Relaxed surfaces of V6IrSn (Pm-3)

Miller indices refer to the conventional cell with roughly a = 4.9 Å. A slab's termination, or an adsorbate's site, needn't be the most stable one. Unless it was free, the lattice is the bulk crystal's, which may come from another functional.

A (211) slab (6 Ir, 6 Sn and 36 V atoms), relaxed in r2SCAN:
48
Lattice="6.8481 0 0 0 8.3872 0 0 0 25.4792" pbc="T T F"
Sn 3.502 1.321 7.412
V 5.676 6.164 7.549
V 0.896 2.301 7.693
V 5.16 3.522 7.886
Ir 3.312 5.513 7.915
V 1.882 7.504 7.857
V 0.781 4.902 8.348
V 6.063 0.811 8.366
V 2.532 3.488 9.199
V 4.274 7.712 9.264
V 1.797 0.725 9.676
V 5.207 4.872 9.746
Sn 0.025 7.038 9.795
Ir 6.82 2.807 9.885
V 4.277 2.008 10.167
V 2.61 6.338 10.29
V 5.941 0.74 11.24
V 0.811 4.876 11.29
V 1.711 2.024 11.683
Sn 3.414 4.159 11.722
Ir 3.412 8.377 11.717
V 5.129 6.318 11.827
V 6.021 3.547 12.263
V 0.886 7.664 12.287
V 4.251 2.044 13.216
V 2.538 6.314 13.192
V 5.143 7.66 13.653
Sn 0.01 1.432 13.757
V 1.713 3.568 13.796
Ir 0.012 5.602 13.762
V 2.613 0.716 14.189
V 4.331 4.851 14.239
V 0.814 7.64 15.189
V 5.995 3.584 15.312
Ir 3.452 2.785 15.594
V 5.065 0.72 15.733
Sn 3.399 6.94 15.685
V 1.627 4.867 15.803
V 5.998 6.267 16.215
V 0.892 2.104 16.28
V 2.643 0.69 17.131
V 4.209 4.78 17.113
Ir 0.112 0.079 17.565
V 5.112 2.069 17.593
V 1.542 6.475 17.622
V 2.528 3.29 17.786
V 4.597 7.814 17.931
Sn 6.77 4.27 18.067

A (100) slab (3 Ir, 3 Sn and 18 V atoms), relaxed in r2SCAN with the first 8 atoms held:
24
Lattice="4.8423 0 0 0 4.8423 0 0 0 27.8195" pbc="T T F"
V 1.154 0 12.122
V 3.689 0 12.122
Sn 2.421 2.421 12.122
V 0 2.421 13.39
Ir 0 0 14.543
V 2.421 1.154 14.543
V 2.421 3.689 14.543
V 0 2.421 15.697
Sn 2.421 2.421 6.926
V 1.254 0 7.57
V 3.589 0 7.57
V 0 2.421 8.424
V 2.421 1.205 9.647
V 2.421 3.637 9.647
Ir 0 0 9.772
V 0 2.421 10.809
V 1.167 0 16.981
V 3.675 0 16.981
Sn 2.421 2.421 16.95
V 0 2.421 18.25
Ir 0 0 19.441
V 2.421 1.221 19.354
V 2.421 3.622 19.354
V 0 2.421 20.424

A (210) slab (10 Ir, 10 Sn and 60 V atoms), relaxed in r2SCAN:
80
Lattice="4.8423 0 0 0 21.6555 0 0 0 25.3878" pbc="T T F"
Ir 0 21.43 7.558
Sn 2.421 3.199 7.924
Sn 2.421 14.009 7.916
V 0 4.515 8.214
V 0 15.298 8.233
V 2.421 0.413 8.319
V 2.421 5.977 8.501
V 1.305 8.605 8.515
V 3.537 8.605 8.515
V 2.421 11.246 8.479
V 2.421 16.804 8.488
V 1.249 19.396 8.502
V 3.594 19.396 8.502
V 0 2.182 8.966
V 0 12.985 8.996
Ir 0 6.573 9.443
Ir 0 17.374 9.457
V 0 0.035 9.95
V 0 10.843 9.906
V 2.421 1.646 10.394
V 1.213 4.271 10.408
V 3.63 4.271 10.408
V 2.421 12.473 10.423
V 1.202 15.091 10.442
V 3.641 15.091 10.442
V 2.421 7.009 10.513
V 2.421 17.83 10.51
Sn 2.421 20.568 10.602
Sn 2.421 9.738 10.655
V 0 8.584 11.154
V 0 19.435 11.151
Ir 0 2.161 11.549
Ir 0 12.963 11.563
V 0 6.546 12.161
V 0 17.368 12.163
V 2.421 2.688 12.501
V 2.421 13.51 12.529
V 1.14 0.003 12.676
V 3.702 0.003 12.676
Sn 2.421 5.414 12.694
V 1.14 10.824 12.712
V 3.702 10.824 12.712
Sn 2.421 16.242 12.694
V 2.421 8.14 12.886
V 2.421 18.973 12.859
V 0 4.282 13.227
V 0 15.116 13.225
Ir 0 8.667 13.838
Ir 0 19.52 13.825
V 0 2.243 14.234
V 0 13.048 14.237
Sn 2.421 1.09 14.732
Sn 2.421 11.915 14.785
V 2.421 3.819 14.874
V 2.421 14.653 14.878
V 1.202 17.392 14.946
V 3.641 17.392 14.946
V 1.213 6.557 14.98
V 3.63 6.557 14.98
V 2.421 9.182 14.994
V 2.421 20.01 14.964
V 0 10.793 15.438
V 0 21.64 15.482
Ir 0 4.254 15.944
Ir 0 15.11 15.931
V 0 8.646 16.422
V 0 19.498 16.392
V 1.305 2.223 16.873
V 3.537 2.223 16.873
V 2.421 4.851 16.886
V 1.249 13.087 16.885
V 3.594 13.087 16.885
V 2.421 15.679 16.9
V 2.421 21.237 16.909
V 2.421 10.414 17.069
V 0 6.313 17.174
V 0 17.186 17.155
Sn 2.421 7.629 17.464
Sn 2.421 18.474 17.472
Ir 0 11.053 17.83

A (311) slab (8 Ir, 8 Sn and 48 V atoms), relaxed in r2SCAN with the first 24 atoms held:
64
Lattice="6.8481 0 0 3.424 11.3563 0 0 0 25.8923" pbc="T T F"
Ir 3.424 7.227 10.93
V 8.56 9.267 11.244
V 4.24 0.738 11.312
V 7.744 6.416 11.312
Sn 0 0 11.66
V 2.528 4.94 12.008
V 6.032 10.618 12.008
V 1.712 2.089 12.077
Ir 6.848 4.13 12.39
V 5.136 6.17 12.704
V 4.32 3.319 12.772
V 4.24 8.997 12.772
Sn 6.848 8.259 13.12
V 5.952 1.843 13.468
V 2.608 7.521 13.468
V 8.56 10.348 13.537
Ir 3.424 1.032 13.85
V 0.896 0.222 14.232
V 1.712 3.073 14.164
V 7.664 5.9 14.232
Sn 3.424 5.162 14.58
V 6.032 4.424 14.928
V 5.952 10.102 14.928
V 5.136 7.251 14.997
Sn 3.373 9.192 7.141
V 1.526 0.056 7.821
V 2.218 2.75 7.922
Ir 6.691 1.949 8.131
V 5.93 8.648 8.066
Sn 6.974 6.118 8.34
V 4.116 1.288 8.41
V 5.281 3.922 8.41
V 4.296 6.938 8.539
V 8.559 8.259 9.115
V 9.334 11.067 9.095
V 2.684 5.523 9.241
Ir 6.858 10.368 9.451
V 1.755 1.047 9.821
V 4.236 9.506 9.83
V 7.701 3.886 9.859
Sn 3.464 3.136 10.237
V 5.24 5.204 10.532
V 5.991 7.945 10.502
V 6.03 2.364 10.596
Ir 3.401 9.257 15.245
V 4.243 2.805 15.639
V 8.439 11.317 15.721
V 7.69 8.551 15.761
Sn 6.809 2.028 16.017
V 2.568 1.275 16.399
V 1.67 4.136 16.437
V 2.673 6.984 16.525
Ir 6.835 6.162 16.807
V 4.137 10.973 16.992
V 4.425 5.366 17.065
V 5.045 8.225 17.103
V 9.425 9.643 17.604
V 4.963 1.229 17.823
V 6.136 3.883 17.838
Sn 6.704 10.364 17.876
Ir 3.599 3.227 18.134
V 7.818 7.844 18.129
V 1.238 2.463 18.322
V 1.946 5.163 18.385

A (221) slab (14 Ir, 14 Sn and 84 V atoms), relaxed in r2SCAN:
112
Lattice="10.8278 0 0 -4.3311 12.9933 0 0 0 25.9346" pbc="T T F"
V 1.757 1.441 7.417
V 6.883 1.454 7.582
Ir 4.235 1.422 7.665
Sn 5.388 5.415 7.81
Sn 3.376 11.855 7.81
V -3.261 11.462 7.918
V -1.034 4.517 8.056
V 9.791 0.724 8.254
V 3.185 3.798 8.258
V 7.217 7.332 8.367
V 0.955 10.556 8.403
V -1.101 12.238 8.636
V 1.237 5.639 8.685
V 0.653 2.851 8.938
V 5.995 2.866 8.864
V -1.578 9.586 8.941
Ir 8.605 2.748 8.986
V 4.105 9.437 8.974
Ir 6.554 9.519 9.034
V 3.13 6.324 9.341
V 1.108 12.876 9.342
Sn -1.088 6.912 9.408
V 7.541 5.234 9.689
V 1.042 8.631 9.727
Sn 1.101 0.35 9.825
V 3.202 2.059 9.787
V 5.408 11.764 9.758
V 5.433 7.171 10.071
V 7.64 0.601 10.17
V 2.78 10.85 10.44
V -0.522 4.349 10.472
V 4.87 4.359 10.467
V -2.607 10.825 10.585
Ir 2.156 4.293 10.657
Ir 0.018 10.855 10.678
V 7.569 7.898 10.898
V 9.714 1.386 10.975
V 7.586 3.497 11.322
V 0.99 6.674 11.31
Sn 3.222 8.282 11.29
Sn 5.445 1.777 11.351
V 5.356 9.995 11.359
V 3.255 0.121 11.468
V -1.025 8.624 11.693
V 1.147 2.157 11.848
V 3.815 5.727 12.084
Ir 6.498 5.766 12.08
V -1.634 5.85 12.078
V 1.698 12.202 12.148
Ir 4.341 12.257 12.19
V -3.831 12.328 12.288
V 3.232 2.848 12.588
V 1.042 9.378 12.555
V 1.064 4.943 12.922
V 5.406 8.057 12.934
V 7.598 1.554 13.013
Sn -1.083 3.248 12.967
Sn -3.248 9.745 12.967
V -1.075 11.433 13.001
V 5.43 3.648 13.347
V 3.289 10.112 13.38
V 8.162 7.162 13.647
Ir -0.01 7.233 13.744
V 2.634 7.288 13.786
V 10.296 0.646 13.857
Ir 2.164 0.731 13.854
V 4.847 0.77 13.851
V 7.515 4.34 14.087
V 5.356 10.866 14.241
V 5.407 6.376 14.467
V 1.076 3 14.613
Sn 3.218 4.72 14.584
V -1.025 9.495 14.575
Sn 1.109 11.208 14.645
V 3.341 12.816 14.624
V -1.051 5.11 14.96
V -3.238 11.592 15.037
Ir 6.506 2.203 15.278
Ir 4.314 8.635 15.256
V 6.938 8.665 15.349
V 3.792 2.138 15.467
V 9.184 2.148 15.463
V 1.552 8.64 15.494
V 1.022 5.895 15.765
V -1.102 12.319 15.864
V 5.46 4.438 16.147
Sn 7.561 6.147 16.109
V 1.121 1.263 16.246
V -1.077 7.726 16.177
V 3.289 10.859 16.207
Sn 5.419 12.578 16.527
V 5.532 0.172 16.594
V 3.223 6.614 16.592
Ir 0.057 3.749 16.949
Ir -2.223 9.971 16.901
V 8.009 3.645 16.997
V 5.909 9.904 16.993
V 0.226 10.053 16.96
V 2.667 3.631 17.071
V 7.425 0.858 17.249
V 5.432 7.252 17.299
V 3.376 8.934 17.532
V -2.886 12.158 17.567
V 5.477 2.698 17.676
V -1.129 5.772 17.681
V 9.696 1.98 17.879
V 7.592 8.028 18.017
Sn 3.274 1.082 18.124
Sn 0.955 7.635 18.125
Ir 4.427 5.074 18.27
V 1.779 5.043 18.352
V 6.906 5.055 18.518

A (210) slab (5 Ir, 5 Sn and 30 V atoms), relaxed in r2SCAN with the first 16 atoms held:
40
Lattice="4.8423 0 0 0 10.8278 0 0 0 24.8718" pbc="T T F"
V 1.154 4.331 10.528
V 3.689 4.331 10.528
V 2.421 7.013 10.477
Sn 2.421 9.745 10.528
V 2.421 1.65 10.579
V 0 8.611 11.095
Ir 0 2.166 11.611
V 0 6.548 12.127
V 2.421 2.682 12.643
V 1.154 0 12.694
V 3.689 0 12.694
Sn 2.421 5.414 12.694
V 2.421 8.146 12.745
V 0 4.28 13.261
Ir 0 8.662 13.777
V 0 2.216 14.293
Ir 0 10.679 7.57
Sn 2.421 3.223 8.037
V 0 4.492 8.223
V 2.421 0.469 8.342
V 2.421 6.019 8.445
V 1.244 8.598 8.439
V 3.598 8.598 8.439
V 0 2.208 9.025
Ir 0 6.565 9.412
V 0 0.063 9.972
Sn 2.421 1.05 14.789
V 2.421 3.805 14.908
V 1.197 6.541 14.931
V 3.645 6.541 14.931
V 2.421 9.136 14.923
V 0 10.764 15.493
Ir 0 4.254 15.975
V 0 8.649 16.368
V 1.312 2.223 16.914
V 3.53 2.223 16.914
V 2.421 4.857 16.903
V 2.421 10.341 16.917
V 0 6.336 17.148
Sn 2.421 7.623 17.458

A (310) slab (7 Ir, 7 Sn and 42 V atoms), relaxed in r2SCAN with the first 22 atoms held:
56
Lattice="4.8423 0 0 0 15.3128 0 0 0 25.243" pbc="T T F"
V 1.154 9.953 10.671
V 3.689 9.953 10.671
V 0 1.202 11.036
V 2.421 12.615 11
Sn 2.421 0 11.437
Ir 0 7.656 11.437
V 0 14.11 11.838
V 2.421 2.698 11.874
V 1.154 5.359 12.203
V 3.689 5.359 12.203
V 2.421 8.021 12.532
V 0 11.921 12.568
Ir 0 3.063 12.968
Sn 2.421 10.719 12.968
V 0 9.517 13.369
V 2.421 13.417 13.405
V 1.154 0.766 13.734
V 3.689 0.766 13.734
V 2.421 3.427 14.063
V 0 7.328 14.099
Sn 2.421 6.125 14.5
Ir 0 13.782 14.5
V 2.421 1.122 7.4
V 1.287 3.668 7.754
V 3.555 3.668 7.754
Sn 2.421 9.228 7.991
V 2.421 6.444 8.112
Ir 0 1.448 8.327
V 0 10.436 8.456
V 0 8.047 8.893
V 2.421 11.947 8.866
V 1.23 14.566 9.149
V 3.613 14.566 9.149
V 2.421 1.9 9.469
V 0 5.819 9.454
Ir 0 12.361 9.878
Sn 2.421 4.605 9.978
V 0 3.376 10.277
V 2.421 7.327 10.264
V 0 4.922 14.879
V 2.421 8.842 14.939
V 1.213 11.525 15.312
V 3.629 11.525 15.312
V 0 2.678 15.541
V 2.421 14.138 15.701
V 0 0.316 16.124
Ir 0 9.148 16.053
Sn 2.421 1.54 16.364
V 2.421 4.305 16.451
V 1.244 6.991 16.72
V 3.599 6.991 16.72
V 0 13.321 16.994
V 2.421 9.557 17.08
Ir 0 4.788 17.288
V 0 11.106 17.49
Sn 2.421 12.336 17.919

A (301) slab (14 Ir, 14 Sn and 84 V atoms), relaxed in r2SCAN:
112
Lattice="4.8423 0 0 0 30.6256 0 0 0 25.2789" pbc="T T F"
Sn 2.421 1.509 7.644
V 1.141 29.673 7.614
V 3.701 29.673 7.614
Sn 2.421 16.775 7.816
V 2.421 23.694 7.825
V 0 27.171 7.792
V 2.421 8.408 7.857
V 0 11.96 7.934
Ir 0 9.461 8.08
Ir 0 24.729 8.076
V 2.421 25.675 8.438
V 2.421 10.455 8.509
V 0 7.067 8.59
V 0 22.346 8.566
V 1.261 3.597 9.017
V 3.581 3.597 9.017
V 1.263 18.97 9
V 3.58 18.97 9
V 0 1.123 9.079
V 0 16.306 9.113
V 2.421 27.905 9.151
Sn 2.421 6.058 9.273
Sn 2.421 21.401 9.299
V 2.421 12.619 9.367
Ir 0 13.831 9.584
Ir 0 29.063 9.746
V 2.421 14.928 9.918
V 2.421 30.189 9.925
V 0 11.179 10.011
V 0 26.5 9.997
V 1.195 8.39 10.35
V 3.647 8.39 10.35
V 1.185 23.707 10.366
V 3.658 23.707 10.366
V 2.421 1.894 10.612
V 0 5.805 10.714
V 2.421 17.205 10.657
V 0 21.114 10.705
Ir 0 3.023 11.139
Ir 0 18.347 11.084
Sn 2.421 10.667 11.214
Sn 2.421 26.006 11.168
V 0 0.426 11.412
V 2.421 4.169 11.423
V 0 15.768 11.408
V 2.421 19.506 11.417
V 1.169 13.018 11.867
V 3.673 13.018 11.867
V 1.168 28.319 11.942
V 3.675 28.319 11.942
V 2.421 6.583 12.137
V 2.421 21.889 12.166
V 0 10.302 12.425
V 0 25.623 12.401
Sn 2.421 0.008 12.643
Ir 0 7.656 12.639
Sn 2.421 15.305 12.636
Ir 0 22.969 12.639
V 0 5.011 12.854
V 0 20.316 12.878
V 2.421 8.729 13.142
V 2.421 24.049 13.113
V 1.168 17.619 13.337
V 3.675 17.619 13.337
V 1.169 2.295 13.412
V 3.673 2.295 13.412
V 2.421 11.144 13.856
V 0 14.886 13.867
V 2.421 26.433 13.862
V 0 30.17 13.871
Sn 2.421 4.646 14.065
Ir 0 12.29 14.14
Sn 2.421 19.933 14.11
Ir 0 27.591 14.195
V 0 9.508 14.564
V 0 24.825 14.574
V 2.421 28.734 14.622
V 2.421 13.419 14.667
V 1.195 6.923 14.929
V 3.647 6.923 14.929
V 1.185 22.231 14.913
V 3.658 22.231 14.913
V 0 4.134 15.268
V 0 19.439 15.282
V 2.421 0.385 15.361
V 2.421 15.75 15.354
Ir 0 16.876 15.533
Ir 0 1.482 15.695
V 2.421 2.694 15.911
Sn 2.421 9.255 16.006
Sn 2.421 24.537 15.98
V 2.421 18.033 16.128
V 0 14.19 16.199
V 0 29.632 16.166
V 1.261 11.715 16.262
V 3.581 11.715 16.262
V 1.263 26.969 16.279
V 3.58 26.969 16.279
V 0 8.246 16.689
V 0 23.592 16.713
V 2.421 4.858 16.77
V 2.421 20.263 16.841
Ir 0 5.852 17.199
Ir 0 21.21 17.203
V 0 3.353 17.345
V 2.421 6.905 17.422
V 0 18.767 17.487
V 2.421 22.244 17.454
Sn 2.421 29.163 17.463
Sn 2.421 13.804 17.635
V 1.141 16.266 17.665
V 3.701 16.266 17.665

A (110) slab (6 Ir, 6 Sn and 36 V atoms), relaxed in r2SCAN:
48
Lattice="4.8423 0 0 0 13.6962 0 0 0 24.8321" pbc="T T F"
V 1.521 11.602 7.379
V 3.322 11.602 7.379
V 2.421 9.293 8.317
V 2.421 2.791 8.372
V 0 7.948 8.421
V 0 1.251 8.538
Sn 2.421 0.087 8.744
Sn 2.421 6.618 8.652
Ir 0 10.259 8.94
Ir 0 3.522 9.125
V 2.421 11.127 9.831
V 2.421 4.232 9.913
V 0 5.943 9.941
V 0 12.885 9.891
V 1.187 1.689 10.737
V 3.655 1.689 10.737
V 1.193 8.454 10.658
V 3.649 8.454 10.658
V 0 11.172 11.43
V 2.421 6.063 11.545
V 0 4.38 11.622
V 2.421 12.914 11.56
Ir 0 0 12.416
Ir 0 6.848 12.416
Sn 2.421 10.261 12.354
Sn 2.421 3.436 12.478
V 0 9.316 13.21
V 2.421 0.782 13.272
V 2.421 7.633 13.287
V 0 2.524 13.402
V 1.187 12.007 14.095
V 3.655 12.007 14.095
V 1.193 5.242 14.174
V 3.649 5.242 14.174
V 0 0.811 14.941
V 0 7.753 14.891
V 2.421 9.464 14.919
V 2.421 2.57 15.001
Ir 0 10.174 15.707
Ir 0 3.437 15.892
Sn 2.421 13.609 16.088
Sn 2.421 7.078 16.18
V 0 12.446 16.294
V 0 5.748 16.412
V 2.421 4.403 16.515
V 2.421 10.906 16.46
V 1.521 2.094 17.453
V 3.322 2.094 17.453

A (201) slab (10 Ir, 10 Sn and 60 V atoms), relaxed in r2SCAN:
80
Lattice="4.8423 0 0 0 21.6555 0 0 0 25.3878" pbc="T T F"
Sn 2.421 1.011 7.067
V 2.421 7.911 8.046
V 2.421 18.529 7.995
V 0 0.341 8.319
Ir 0 8.902 8.431
Ir 0 19.498 8.442
V 0 11.361 8.49
V 1.024 13.861 8.533
V 3.819 13.861 8.533
V 0 17.011 8.46
V 1.272 3.017 8.553
V 3.57 3.017 8.553
V 0 6.476 8.593
V 2.421 20.515 8.844
V 2.421 9.822 8.926
Sn 2.421 5.41 9.159
Sn 2.421 16.12 9.237
V 2.421 11.943 9.927
V 2.421 1.059 9.957
Ir 0 2.127 10.53
V 0 4.931 10.525
V 1.187 7.561 10.545
V 3.655 7.561 10.545
V 0 15.745 10.541
V 1.201 18.306 10.512
V 3.641 18.306 10.512
V 0 21.175 10.49
V 0 10.396 10.586
Ir 0 12.989 10.67
V 2.421 3.25 11.005
V 2.421 14.031 11.078
Sn 2.421 20.505 11.584
Sn 2.421 9.735 11.659
V 2.421 5.492 12.074
V 2.421 16.305 12.093
V 1.177 1.067 12.637
V 3.666 1.067 12.637
V 0 3.824 12.559
V 0 14.679 12.639
Ir 0 6.497 12.694
Ir 0 17.324 12.694
V 0 19.97 12.748
V 0 9.169 12.829
V 1.177 11.926 12.751
V 3.666 11.926 12.751
V 2.421 7.501 13.314
V 2.421 18.344 13.295
Sn 2.421 3.258 13.729
Sn 2.421 14.144 13.803
V 2.421 20.618 14.31
V 2.421 9.743 14.382
Ir 0 0.004 14.718
V 0 2.597 14.802
V 1.187 5.432 14.843
V 3.655 5.432 14.843
V 0 18.904 14.847
V 0 8.063 14.863
Ir 0 10.867 14.858
V 0 13.474 14.897
V 1.201 16.343 14.875
V 3.641 16.343 14.875
V 2.421 11.934 15.431
V 2.421 1.051 15.461
Sn 2.421 7.583 16.229
Sn 2.421 18.529 16.151
V 2.421 3.172 16.462
V 2.421 14.134 16.544
V 0 6.517 16.794
V 1.272 9.976 16.835
V 3.57 9.976 16.835
V 0 1.632 16.897
Ir 0 15.15 16.945
V 0 17.638 16.928
V 1.024 20.788 16.855
V 3.819 20.788 16.855
Ir 0 4.091 16.957
V 0 12.652 17.069
V 2.421 5.082 17.342
V 2.421 16.12 17.392
Sn 2.421 11.982 18.321
